Relaxed crystal structures

V2CrSi (P42/mmc), relaxed in PBE:
{"group": "P4_2/mmc", "cell": {"a": 4.618, "c": 4.652}, "sites": [["V", "4k", 0.2498, 0.5, 0.5], ["Cr", "2e", 0, 0, 0.25], ["Si", "2c", 0, 0.5, 0]]}

V4SiB4 (Immm), relaxed in PBE:
{"group": "Immm", "cell": {"a": 3.079, "b": 2.981, "c": 18.468}, "sites": [["V", "4i", 0, 0, 0.423], ["V", "4j", 0.5, 0, 0.2047], ["Si", "2a", 0, 0, 0], ["B", "4i", 0, 0, 0.1166], ["B", "4j", 0.5, 0, 0.3315]]}

V2SiB2 (Pmmn), no spin, relaxed in PBE:
{"group": "Pmmn", "origin": 1, "cell": {"a": 3.086, "b": 3.017, "c": 10.408}, "sites": [["Si", "2a", 0, 0, 0.0613], ["V", "2a", 0, 0, 0.8104], ["B", "2a", 0, 0, 0.2665], ["B", "2b", 0, 0.5, 0.3551], ["V", "2b", 0, 0.5, 0.5799]]}

V3SiB5 (Cmcm), relaxed in PBE:
{"group": "Cmcm", "cell": {"a": 3.055, "b": 33.562, "c": 3.013}, "sites": [["V", "4c", 0, 0.309, 0.25], ["V", "4c", 0, 0.6157, 0.25], ["V", "4c", 0, 0.4615, 0.25], ["Si", "4c", 0, 0.2309, 0.25], ["B", "4c", 0, 0.1673, 0.25], ["B", "4c", 0, 0.8584, 0.25], ["B", "4c", 0, 0.9101, 0.25], ["B", "4c", 0, 0.0643, 0.25], ["B", "4c", 0, 0.0128, 0.25]]}

V3MoSiB4 (Pmmn), relaxed in PBE:
{"group": "Pmmn", "origin": 1, "cell": {"a": 3.104, "b": 3.02, "c": 18.708}, "sites": [["Si", "2a", 0, 0, 0.035], ["Mo", "2a", 0, 0, 0.8924], ["B", "2a", 0, 0, 0.1577], ["B", "2b", 0, 0.5, 0.2085], ["V", "2b", 0, 0.5, 0.7577], ["V", "2b", 0, 0.5, 0.3311], ["B", "2b", 0, 0.5, 0.6337], ["B", "2a", 0, 0, 0.5795], ["V", "2a", 0, 0, 0.4559]]}

V3CrSiB4 (Pmmn), no spin, relaxed in PBE:
{"group": "Pmmn", "origin": 1, "cell": {"a": 3.049, "b": 2.981, "c": 18.307}, "sites": [["Si", "2a", 0, 0, 0.0346], ["Cr", "2a", 0, 0, 0.8963], ["B", "2a", 0, 0, 0.1489], ["B", "2b", 0, 0.5, 0.1996], ["V", "2b", 0, 0.5, 0.7644], ["V", "2b", 0, 0.5, 0.3262], ["B", "2b", 0, 0.5, 0.6371], ["B", "2a", 0, 0, 0.5819], ["V", "2a", 0, 0, 0.455]]}

V3CrSiB4 (Pmmn), relaxed in PBE:
{"group": "Pmmn", "origin": 1, "cell": {"a": 3.049, "b": 2.981, "c": 18.307}, "sites": [["Si", "2a", 0, 0, 0.0346], ["Cr", "2a", 0, 0, 0.8963], ["B", "2a", 0, 0, 0.1489], ["B", "2b", 0, 0.5, 0.1996], ["V", "2b", 0, 0.5, 0.7644], ["V", "2b", 0, 0.5, 0.3262], ["B", "2b", 0, 0.5, 0.6371], ["B", "2a", 0, 0, 0.5819], ["V", "2a", 0, 0, 0.455]]}
